Relaxed structures from a DFT study of these cases:
- an N dangling bond (backed by two Si) with added H near the interface of SiO2 on Si3N4 (model 2)
- an N dangling bond (backed by two Si) near the interface of SiO2 on Si3N4 (model 2)

They can include metastable forms and reference structures, such as a clean host or a free molecule. Learned potentials proposed many of the starting structures, and made any amorphous part.

A periodic cell (H16N81O72Si94, charge +2, net moment 1 μB), relaxed in HSE06:
263
Lattice="11.3 0 0 0 11.3 0 -0.2279 0.9257 25.4412" pbc="T T T"
Si 1.505 0.642 0.121
O 9.863 2.134 0.093
O 3.096 3.369 0.118
O 10.454 9.253 0.13
H 6.334 5.105 0.304
H 6.804 8.586 0.369
H 2.393 9.149 0.67
O 10.72 6.541 0.767
Si 8.705 1.282 0.864
N 7.1 5.228 0.945
N 2.107 5.792 0.85
O 2.893 0.91 0.974
H 2.637 6.61 1.127
N 0.316 0.16 1.238
N 7.335 2.353 1.335
N 6.739 8.126 1.262
Si 0.203 9.71 1.278
Si 3.075 2.452 1.449
N 9.57 4.239 1.508
N 1.803 9.094 1.492
Si 7.884 3.941 1.778
Si 7.346 6.628 1.837
H 5.661 0.429 1.878
Si 10.242 5.726 2.087
N 1.571 2.994 2.22
Si 1.737 4.801 2.193
Si 5.995 1.783 2.351
N 9.206 0.867 2.506
N 4.471 2.707 2.471
N 8.851 6.53 2.732
Si 5.867 8.386 2.678
Si 10.794 0.201 2.752
N 10.791 9.783 2.833
N 4.252 8.783 2.919
N 0.367 5.528 3.019
Si 2.634 9.292 2.99
H 3.015 0.32 3.215
N 6.269 6.757 3.238
H 10.095 9.15 3.188
N 7.591 4.235 3.507
N 2.746 4.879 3.585
N 2.877 10.831 3.829
N 6.776 1.74 3.943
Si 1.098 2.449 3.875
Si 3.781 3.515 3.902
Si 8.424 1.219 3.986
N 0.233 0.961 4.117
Si 8.282 5.67 4.101
N 6.363 9.211 4.144
N 1.892 8.336 4.209
H 0.947 8.683 4.362
Si 1.205 5.076 4.469
N 2.649 2.412 4.598
N 6.823 6.633 4.608
Si 4.684 8.869 4.625
Si 6.712 3.324 4.668
N 0.31 3.64 4.896
N 5.066 3.754 5.03
N 9.075 2.496 5.155
N 4.17 7.246 5.189
Si 7.258 8.287 5.236
N 8.816 11.293 5.191
N 9.508 5.486 5.278
Si 2.507 7.442 5.505
N 8.93 8.258 5.509
Si 3.311 11.134 5.492
Si 10.088 3.863 5.671
Si 0.383 0.289 5.769
N 1.681 5.938 5.801
N 11.17 9.916 5.932
Si 5.488 6.71 6.017
N 4.174 9.762 5.956
Si 9.44 9.862 5.958
N 4.244 1.113 6.213
Si 2.805 2.033 6.245
N 1.934 0.508 6.345
N 7.391 3.744 6.254
Si 9.159 1.234 6.359
Si 9.523 6.836 6.42
N 6.254 8.157 6.636
Si 4.82 3.821 6.762
N 10.739 1.196 6.909
N 3.171 3.494 7.138
N 5.53 5.432 7.149
N 2.013 8.038 7.07
N 10.962 7.239 7.195
Si 0.483 8.825 7.165
Si 1.225 6.466 7.344
Si 5.331 9.531 7.253
N 6.145 11.033 7.434
N 10.146 3.824 7.453
Si 7.189 5.159 7.496
N 8.812 10.063 7.532
Si 5.029 1.037 7.71
N 8.18 1.418 7.722
N 8.517 6.188 7.66
N 5.624 2.655 7.779
Si 7.29 2.81 7.802
Si 10.834 2.374 8.163
H 9.416 9.654 8.244
Si 7.665 11.119 8.169
N 1.138 2.637 8.612
Si 2.359 3.8 8.616
Si 9.284 4.85 8.612
N 0.051 9.528 8.627
N 1.811 5.484 8.661
H 0.109 10.535 8.679
N 7.695 4.127 8.787
N 4.751 9.31 8.798
H 4.29 8.414 9.04
N 4.317 0.783 9.281
H 7.644 10.928 9.585
N 10.38 1.912 9.828
N 10.088 5.258 10.032
Si 4.556 10.507 9.99
N 3.236 3.417 10.114
Si 2.218 6.402 10.066
N 3.72 7.253 10.054
Si 0.745 2.156 10.245
Si 0.028 8.813 10.188
H 4.56 6.791 10.377
N 1.381 7.836 10.397
Si 3.598 1.76 10.521
N 9.774 8.112 10.616
H 7.092 8.424 10.597
N 1.975 1.136 10.774
N 3.109 10.063 10.912
Si 9.647 6.516 11.105
Si 2.913 8.395 11.108
N 7.872 1.573 11.239
N 0.737 3.533 11.223
N 0.261 10.176 11.154
N 5.794 10.717 11.178
Si 9.53 1.986 11.397
Si 8.287 8.672 11.399
N 8.632 10.345 11.433
H 7.278 2.365 11.462
Si 2.32 3.976 11.511
Si 10.727 4.508 11.534
N 2.273 5.621 11.583
O 8.07 6.322 11.62
Si 1.747 10.955 11.56
Si 7.321 11.357 11.777
Si 10.175 10.636 12.022
N 4.439 1.61 12.094
N 9.548 3.502 12.198
N 10.494 0.985 12.405
O 4.66 5.374 12.408
N 10.745 6.035 12.356
Si 5.132 11.375 12.614
N 3.262 7.869 12.687
Si 3.282 6.188 12.847
O 2.699 3.376 12.943
O 7.069 3.952 12.933
N 8.194 8.261 13.107
Si 7.824 6.589 13.277
N 1.589 11.215 13.292
Si 5.757 4.766 13.427
H 3.605 8.517 13.378
N 6.661 11.41 13.404
Si 3.95 2.543 13.495
O 4.088 10.511 13.465
Si 8.594 3.905 13.557
N 10.323 10.154 13.656
Si -0.019 11.574 13.824
O 6.387 6.192 13.941
N 8.893 5.508 14.122
Si 10.429 6.286 14.083
O 4.971 3.583 14.222
Si 9.203 9.06 14.283
Si 2.93 11.276 14.32
O 2.899 5.76 14.353
O 3.492 1.478 14.604
O 8.772 2.808 14.733
O 10.114 7.764 14.726
O 0.341 5.694 14.951
Si 6.948 11.006 15.066
O 8.195 9.936 15.246
O 0.092 0.89 15.276
Si 1.837 5.557 15.561
O 5.628 10.318 15.716
O 2.911 10.538 15.74
O 7.163 1.099 15.892
Si 8.296 2.218 16.182
O 1.9 4.059 16.162
Si 4.273 10.142 16.57
O 2.199 6.662 16.677
Si 10.985 0.869 16.853
O 9.446 1.346 16.928
O 4.058 8.596 16.941
O 7.835 3.515 17.059
O 3.057 2.034 17.344
Si 1.803 3.035 17.409
O 9.003 5.965 17.421
O 0.496 2.099 17.478
O 10.664 8.084 17.545
O 0.057 10.705 17.479
Si 2.965 7.668 17.69
O 4.343 11.074 17.879
Si 7.895 4.879 17.956
O 6.402 5.543 18.067
Si 0.247 9.265 18.249
Si 10.094 6.771 18.323
O 1.796 8.673 18.316
Si 3.769 1.144 18.477
O 3.941 6.763 18.66
O 1.787 3.875 18.778
O 0.075 5.87 18.77
O 4.965 2.054 19.065
Si 5.256 5.935 19.174
O 8.472 4.546 19.426
O 2.719 0.818 19.686
Si 0.824 4.77 19.702
O 9.386 7.307 19.687
O 10.861 9.469 19.73
O 4.7 4.562 19.838
O 8.767 2.102 20.117
Si 4.948 3.06 20.33
O 10.919 3.851 20.327
Si 9.317 3.627 20.438
O 6.014 6.735 20.377
Si 9.87 8.523 20.63
O 1.873 5.415 20.757
O 6.431 11.74 20.792
Si 7.471 1.671 20.993
O 6.42 2.93 21.018
Si 2.934 1.148 21.259
O 3.731 2.584 21.324
O 8.533 9.193 21.272
O 10.773 7.964 21.856
O 3.963 11.344 21.877
O 8.898 4.001 21.953
Si 2.662 6.036 22.04
Si 5.901 6.502 21.979
O 1.516 1.108 22.059
O 2.111 7.551 22.116
Si 5.55 11.312 22.119
O 4.28 6.256 22.203
O 8.155 1.305 22.429
O 6.084 9.844 22.411
Si 7.507 9.098 22.533
O 1.116 9.925 22.543
O 6.61 5.194 22.59
Si 0.83 8.352 22.633
O 6.867 7.612 22.723
Si 7.892 4.415 23.143
Si 0.775 11.388 23.099
O 2.149 5.069 23.241
O 10.463 11.509 23.378
O 5.864 0.918 23.458
Si 7.319 1.566 23.786
O 8.333 9.802 23.782
O 7.232 3.161 23.948
O 8.824 5.188 24.229
O 0.651 7.975 24.185
Si 9.325 10.941 24.438
O 1.042 2.821 24.548
Si 1.565 4.365 24.551
O 1.475 11.593 24.569
N 0.149 5.247 25.045
N 8.23 12.202 25.117
Si 9.854 4.661 25.38
Si 0.465 6.924 25.353

A periodic cell (H17N81O72Si94), relaxed in r2SCAN:
264
Lattice="11.3 0 0 0 11.3 0 -0.2279 0.9257 25.4412" pbc="T T T"
Si 1.499 0.727 0.15
O 9.841 2.142 0.105
O 10.491 9.279 0.115
O 3.077 3.462 0.187
H 6.238 4.951 0.425
H 2.437 9.246 0.646
O 10.599 6.579 0.739
N 7.169 5.13 0.786
Si 8.698 1.276 0.907
O 2.83 1.036 1.041
N 1.997 5.91 0.951
H 2.671 6.657 1.04
H 7.64 8.972 0.967
N 0.293 0.202 1.226
N 6.962 8.276 1.236
Si 0.235 9.749 1.278
N 7.324 2.317 1.364
N 9.561 4.243 1.522
N 1.843 9.168 1.462
Si 3.046 2.577 1.559
Si 7.243 6.597 1.654
Si 7.876 3.914 1.795
H 5.68 0.376 1.892
Si 10.138 5.774 2.073
N 1.543 3.18 2.326
Si 5.963 1.733 2.401
Si 1.85 5.006 2.418
N 9.189 0.805 2.523
N 4.489 2.674 2.531
N 5.839 6.645 2.579
Si 5.854 8.334 2.555
N 8.704 6.516 2.731
Si 10.808 0.226 2.77
H 5.084 6.018 2.845
N 10.838 9.795 2.836
N 4.298 8.889 2.944
N 0.274 5.668 3.043
Si 2.669 9.32 2.979
H 10.136 9.171 3.199
N 3.218 5.088 3.342
H 2.345 0.344 3.407
N 7.577 4.211 3.53
N 2.812 10.856 3.821
Si 1.044 2.586 3.927
Si 3.848 3.656 3.917
Si 8.389 1.113 4.021
N 6.757 1.686 3.973
N 0.292 0.982 4.106
Si 8.161 5.688 4.139
N 1.933 8.229 4.092
N 6.443 8.895 4.129
H 0.966 8.515 4.227
N 2.596 2.633 4.648
Si 4.765 8.739 4.621
Si 6.766 3.281 4.747
Si 0.199 5.271 4.667
N 0.01 3.604 4.869
N 9.053 2.289 5.109
N 5.125 3.746 5.106
N 9.711 5.513 5.24
N 4.211 7.149 5.217
N 8.792 11.149 5.21
N 7.067 6.39 5.257
Si 2.501 7.258 5.352
Si 7.302 8.111 5.353
Si 3.345 11.131 5.445
N 8.987 8.214 5.576
Si 9.793 3.706 5.738
N 1.455 5.861 5.662
Si 0.426 0.275 5.75
N 4.233 9.764 5.856
N 11.223 9.889 5.922
Si 9.482 9.798 5.996
Si 5.524 6.659 6.139
N 4.279 1.115 6.17
Si 2.851 2.061 6.209
N 1.977 0.533 6.312
Si 9.165 1.126 6.338
N 7.542 3.813 6.288
Si 9.542 6.834 6.5
N 6.225 8.185 6.717
Si 4.861 3.844 6.83
N 10.752 1.12 6.921
N 2.072 7.928 6.954
Si 0.581 8.793 7.125
N 3.216 3.466 7.188
Si 5.308 9.553 7.212
N 5.487 5.425 7.321
Si 1.225 6.414 7.279
N 10.99 7.242 7.262
Si 7.21 5.16 7.429
N 6.148 11.031 7.449
N 10.12 3.752 7.494
N 8.842 10.019 7.583
Si 5.056 1.053 7.676
N 8.211 1.383 7.722
N 8.58 6.146 7.719
N 5.686 2.632 7.77
Si 7.352 2.823 7.775
Si 10.832 2.316 8.153
Si 7.675 11.101 8.167
H 9.284 9.472 8.312
N 1.129 2.628 8.631
Si 2.365 3.781 8.612
Si 9.273 4.8 8.648
N 1.819 5.464 8.635
N 0.23 9.537 8.601
H 0.072 10.536 8.576
N 4.635 9.357 8.735
N 7.698 4.117 8.816
H 4.175 8.459 8.948
N 4.311 0.801 9.27
H 7.62 10.89 9.581
N 10.388 1.862 9.85
N 10.13 5.233 10.048
Si 2.22 6.39 10.034
N 3.716 7.251 10.034
Si 4.523 10.519 9.955
N 3.233 3.418 10.133
Si 0.065 8.829 10.144
Si 0.746 2.144 10.249
H 4.592 6.806 10.273
N 1.383 7.819 10.41
Si 3.603 1.765 10.51
N 9.793 8.113 10.584
H 7.102 8.412 10.582
N 1.982 1.134 10.793
N 3.103 10.058 10.923
Si 9.684 6.512 11.081
Si 2.921 8.385 11.094
N 7.868 1.56 11.231
N 0.253 10.174 11.155
N 5.775 10.702 11.164
N 0.735 3.501 11.265
Si 9.525 1.971 11.391
H 7.258 2.357 11.38
Si 8.303 8.658 11.376
N 8.633 10.33 11.444
Si 2.316 3.965 11.519
Si 10.735 4.496 11.545
N 2.269 5.612 11.57
O 8.098 6.31 11.607
Si 1.744 10.948 11.553
Si 7.31 11.342 11.745
Si 10.173 10.624 12.03
N 4.442 1.61 12.105
N 9.543 3.491 12.2
N 10.461 0.973 12.44
O 4.655 5.353 12.407
N 10.754 6.035 12.371
Si 5.127 11.366 12.601
N 3.275 7.86 12.68
Si 3.277 6.179 12.828
O 7.06 3.929 12.94
O 2.701 3.385 12.968
N 8.202 8.25 13.098
Si 7.832 6.577 13.258
N 1.584 11.211 13.297
Si 5.754 4.755 13.427
H 3.621 8.506 13.372
N 6.661 11.396 13.392
Si 3.951 2.539 13.503
Si 8.591 3.887 13.549
O 4.09 10.51 13.479
N 10.339 10.13 13.671
Si -0.025 11.569 13.829
O 6.388 6.19 13.926
N 8.886 5.49 14.127
Si 10.422 6.272 14.086
O 4.97 3.582 14.248
O 2.893 5.764 14.348
Si 9.204 9.047 14.281
Si 2.923 11.276 14.32
O 3.487 1.477 14.621
O 8.778 2.791 14.734
O 10.099 7.744 14.752
O 0.329 5.677 14.975
Si 6.947 11 15.047
O 8.194 9.928 15.249
O 0.103 0.9 15.283
Si 1.837 5.553 15.556
O 5.628 10.312 15.712
O 2.901 10.536 15.748
O 7.156 1.09 15.894
Si 8.295 2.206 16.18
O 1.915 4.057 16.171
Si 4.272 10.139 16.562
O 2.197 6.66 16.68
Si 10.992 0.877 16.856
O 9.444 1.331 16.934
O 4.067 8.588 16.93
O 7.843 3.509 17.062
O 3.049 2.012 17.331
Si 1.811 3.035 17.418
O 9.031 5.962 17.42
O 0.485 2.118 17.495
O 10.688 8.085 17.544
O 0.078 10.713 17.483
Si 2.974 7.665 17.687
O 4.351 11.064 17.881
Si 7.915 4.878 17.956
O 6.422 5.551 18.065
Si 10.127 6.765 18.324
O 1.817 8.681 18.321
Si 0.264 9.271 18.252
Si 3.775 1.14 18.472
O 3.953 6.763 18.659
O 1.828 3.87 18.795
O 0.117 5.866 18.758
O 4.97 2.065 19.043
Si 5.276 5.944 19.178
O 8.492 4.546 19.426
O 2.725 0.824 19.682
Si 0.859 4.774 19.717
O 9.429 7.295 19.697
O 10.876 9.478 19.73
O 4.713 4.57 19.832
O 8.791 2.096 20.109
Si 4.968 3.065 20.319
O 10.943 3.854 20.322
Si 9.337 3.625 20.443
O 6.036 6.752 20.371
Si 9.889 8.53 20.64
O 1.896 5.433 20.775
O 6.438 11.749 20.777
Si 7.491 1.672 20.991
O 6.447 2.941 20.988
O 8.535 9.197 21.243
Si 2.947 1.156 21.259
O 3.755 2.589 21.316
O 10.788 7.998 21.877
O 3.975 11.339 21.861
O 1.529 1.137 22.047
O 8.908 3.989 21.95
Si 5.926 6.515 21.982
Si 2.671 6.066 22.077
O 2.113 7.583 22.136
Si 5.565 11.313 22.116
O 4.298 6.287 22.195
O 8.164 1.305 22.428
O 6.104 9.844 22.391
Si 7.534 9.11 22.538
O 6.627 5.189 22.553
O 1.139 9.962 22.575
O 6.908 7.614 22.716
Si 0.838 8.388 22.679
Si 0.801 11.436 23.125
Si 7.904 4.421 23.151
O 2.17 5.112 23.28
O 5.869 0.929 23.443
O 10.486 11.561 23.372
O 8.395 9.822 23.745
Si 7.328 1.568 23.798
O 7.225 3.164 23.93
O 8.851 5.192 24.206
O 0.641 8.018 24.221
Si 9.356 10.97 24.436
O 1.033 2.896 24.558
Si 1.559 4.445 24.619
O 1.51 11.684 24.573
N 0.118 5.306 25.032
N 8.24 12.2 25.117
Si 9.852 4.674 25.399
Si 0.41 6.975 25.409

A periodic cell (H17N81O72Si94, charge +1, net moment 1 μB), relaxed in r2SCAN:
264
Lattice="11.3 0 0 0 11.3 0 -0.2279 0.9257 25.4412" pbc="T T T"
Si 1.509 0.646 0.127
O 9.868 2.138 0.1
O 3.105 3.374 0.108
O 10.457 9.241 0.097
H 6.314 5.045 0.314
H 2.406 9.153 0.662
N 7.203 5.209 0.77
O 10.681 6.557 0.815
Si 8.707 1.286 0.877
N 2.089 5.804 0.85
H 7.636 9.055 0.894
O 2.897 0.915 0.985
H 2.675 6.591 1.101
N 0.32 0.13 1.226
N 6.991 8.357 1.228
N 7.34 2.356 1.341
Si 0.196 9.682 1.262
Si 3.085 2.469 1.452
N 9.572 4.24 1.545
N 1.806 9.063 1.476
Si 7.284 6.669 1.644
Si 7.871 3.967 1.778
H 5.673 0.435 1.902
N 1.569 2.995 2.207
Si 1.718 4.814 2.2
Si 10.175 5.754 2.153
Si 6.015 1.79 2.383
N 9.21 0.83 2.496
N 4.481 2.718 2.476
N 5.785 6.754 2.472
Si 5.893 8.44 2.539
Si 10.794 0.17 2.748
N 8.709 6.526 2.733
N 10.798 9.742 2.819
N 0.355 5.554 3.035
N 4.283 8.984 2.963
Si 2.607 9.255 2.983
H 3.091 0.319 3.143
H 5.311 6.122 3.09
H 10.099 9.119 3.194
N 7.474 4.266 3.479
N 2.754 4.882 3.571
N 2.896 10.86 3.789
Si 1.116 2.43 3.866
Si 3.794 3.522 3.923
Si 8.452 1.222 3.995
N 6.787 1.739 3.965
N 0.312 0.895 4.089
N 6.45 8.98 4.113
Si 8.165 5.676 4.154
N 1.922 8.3 4.208
H 0.933 8.523 4.312
Si 1.206 5.068 4.48
N 2.673 2.389 4.583
Si 6.709 3.339 4.719
Si 4.808 8.798 4.657
N 0.35 3.613 4.889
N 9.187 2.437 5.043
N 5.048 3.762 5.063
N 9.563 5.456 5.19
N 6.997 6.444 5.168
N 4.235 7.21 5.176
N 8.845 11.257 5.181
Si 7.313 8.136 5.324
Si 2.573 7.412 5.517
N 8.993 8.234 5.516
Si 3.369 11.144 5.523
Si 10.08 3.834 5.609
Si 0.402 0.25 5.779
N 1.74 5.91 5.803
N 4.235 9.774 5.902
N 11.193 9.889 5.927
Si 9.449 9.836 5.96
Si 5.537 6.693 6.128
N 4.27 1.119 6.234
Si 2.829 2.041 6.242
N 1.966 0.482 6.319
Si 9.204 1.26 6.289
N 7.356 3.796 6.272
Si 9.561 6.777 6.377
N 6.232 8.226 6.687
Si 4.855 3.858 6.822
N 10.767 1.157 6.91
N 2.059 8.022 7.07
N 3.181 3.483 7.153
N 11.005 7.207 7.16
Si 0.512 8.801 7.156
N 5.464 5.459 7.294
Si 1.252 6.445 7.337
Si 5.337 9.573 7.268
N 10.176 3.809 7.414
Si 7.205 5.164 7.391
N 8.785 10.022 7.53
N 6.139 11.064 7.495
N 8.204 1.434 7.643
N 8.571 6.174 7.646
Si 7.302 2.843 7.748
Si 5.035 1.068 7.755
N 5.628 2.655 7.833
Si 10.84 2.367 8.137
Si 7.698 11.16 8.145
H 9.09 9.343 8.219
N 1.141 2.624 8.621
Si 2.364 3.79 8.621
Si 9.285 4.839 8.579
N 0.115 9.525 8.616
H 11.146 10.499 8.581
N 1.814 5.471 8.671
N 7.716 4.135 8.761
N 4.658 9.344 8.774
H 4.194 8.444 8.989
N 4.273 0.791 9.303
H 7.706 11.002 9.566
N 10.364 1.902 9.819
N 10.1 5.254 10.014
Si 4.508 10.514 9.991
N 3.224 3.423 10.138
Si 2.2 6.399 10.07
N 3.696 7.262 10.06
Si 0.725 2.15 10.244
Si 0.017 8.826 10.169
H 4.562 6.813 10.33
N 1.356 7.832 10.407
Si 3.577 1.77 10.54
N 9.749 8.119 10.591
H 7.067 8.426 10.592
N 1.952 1.142 10.803
N 3.077 10.064 10.934
Si 9.635 6.514 11.07
Si 2.89 8.395 11.116
N 7.844 1.575 11.233
N 0.717 3.524 11.233
N 0.226 10.176 11.165
N 5.761 10.714 11.179
Si 9.502 1.992 11.378
H 7.24 2.373 11.403
Si 8.267 8.671 11.389
N 8.605 10.343 11.444
Si 2.295 3.976 11.525
Si 10.711 4.513 11.517
N 2.25 5.621 11.597
O 8.057 6.314 11.611
Si 1.715 10.955 11.564
Si 7.291 11.359 11.763
Si 10.145 10.642 12.032
N 4.42 1.617 12.12
N 9.523 3.51 12.183
N 10.725 6.045 12.346
N 10.452 0.993 12.416
O 4.64 5.362 12.413
Si 5.11 11.376 12.621
N 3.245 7.869 12.699
Si 3.267 6.187 12.85
O 7.042 3.932 12.948
O 2.67 3.382 12.969
N 8.173 8.259 13.105
Si 7.807 6.585 13.265
N 1.559 11.217 13.303
Si 5.737 4.759 13.437
H 3.584 8.517 13.394
N 6.644 11.41 13.406
Si 3.923 2.547 13.518
Si 8.578 3.897 13.546
O 4.066 10.519 13.486
N 10.296 10.164 13.675
Si -0.05 11.591 13.828
O 6.369 6.192 13.941
N 8.874 5.5 14.121
Si 10.41 6.283 14.068
O 4.944 3.589 14.254
Si 9.181 9.058 14.285
Si 2.897 11.281 14.33
O 2.894 5.763 14.366
O 3.457 1.484 14.631
O 8.768 2.796 14.727
O 10.094 7.759 14.73
O 0.322 5.689 14.948
Si 6.929 11.005 15.062
O 0.084 0.92 15.281
O 8.171 9.927 15.261
Si 1.819 5.554 15.557
O 5.605 10.32 15.716
O 2.877 10.538 15.755
O 7.141 1.098 15.899
Si 8.282 2.214 16.175
O 1.885 4.053 16.161
Si 4.25 10.138 16.566
O 2.173 6.654 16.689
Si 10.974 0.882 16.856
O 9.429 1.342 16.935
O 4.046 8.585 16.927
O 7.823 3.515 17.055
O 3.042 2.017 17.328
Si 1.797 3.032 17.41
O 9.008 5.964 17.402
O 0.476 2.112 17.503
O 10.667 8.09 17.531
O 0.057 10.715 17.478
Si 2.954 7.664 17.687
Si 7.894 4.883 17.946
O 4.329 11.059 17.888
O 6.402 5.555 18.063
Si 0.245 9.272 18.243
Si 10.105 6.767 18.302
O 1.796 8.681 18.32
Si 3.759 1.141 18.47
O 0.094 5.866 18.735
O 3.934 6.767 18.665
O 1.818 3.873 18.783
O 4.956 2.059 19.052
Si 5.257 5.944 19.174
O 8.474 4.555 19.42
O 2.704 0.83 19.681
Si 0.842 4.778 19.691
O 9.403 7.289 19.678
O 10.859 9.469 19.727
O 4.698 4.57 19.834
O 8.78 2.107 20.104
Si 4.953 3.066 20.32
O 10.931 3.862 20.313
Si 9.326 3.636 20.43
O 6.018 6.745 20.376
Si 9.869 8.515 20.624
O 1.88 5.446 20.745
O 6.436 11.747 20.773
Si 7.481 1.676 20.981
O 6.431 2.94 20.997
O 8.522 9.182 21.244
Si 2.936 1.158 21.254
O 3.738 2.593 21.322
O 8.909 4.002 21.946
O 10.769 7.961 21.858
O 3.965 11.344 21.859
Si 5.91 6.502 21.983
O 1.521 1.124 22.056
Si 2.66 6.041 22.052
Si 5.555 11.314 22.105
O 4.283 6.255 22.203
O 2.104 7.555 22.164
O 8.163 1.309 22.419
O 6.084 9.842 22.383
Si 7.509 9.101 22.524
O 1.111 9.931 22.542
O 6.623 5.189 22.575
O 6.88 7.61 22.724
Si 0.814 8.359 22.658
Si 7.91 4.423 23.148
Si 0.789 11.402 23.1
O 2.133 5.057 23.231
O 5.866 0.928 23.438
O 10.479 11.547 23.37
O 8.364 9.82 23.738
Si 7.324 1.568 23.782
O 7.241 3.164 23.94
O 8.859 5.188 24.219
O 0.599 8.006 24.213
Si 9.336 10.958 24.415
O 1.034 2.828 24.558
Si 1.554 4.38 24.564
O 1.502 11.601 24.563
N 0.142 5.266 25.062
N 8.236 12.201 25.111
Si 9.853 4.67 25.412
Si 0.427 6.949 25.389
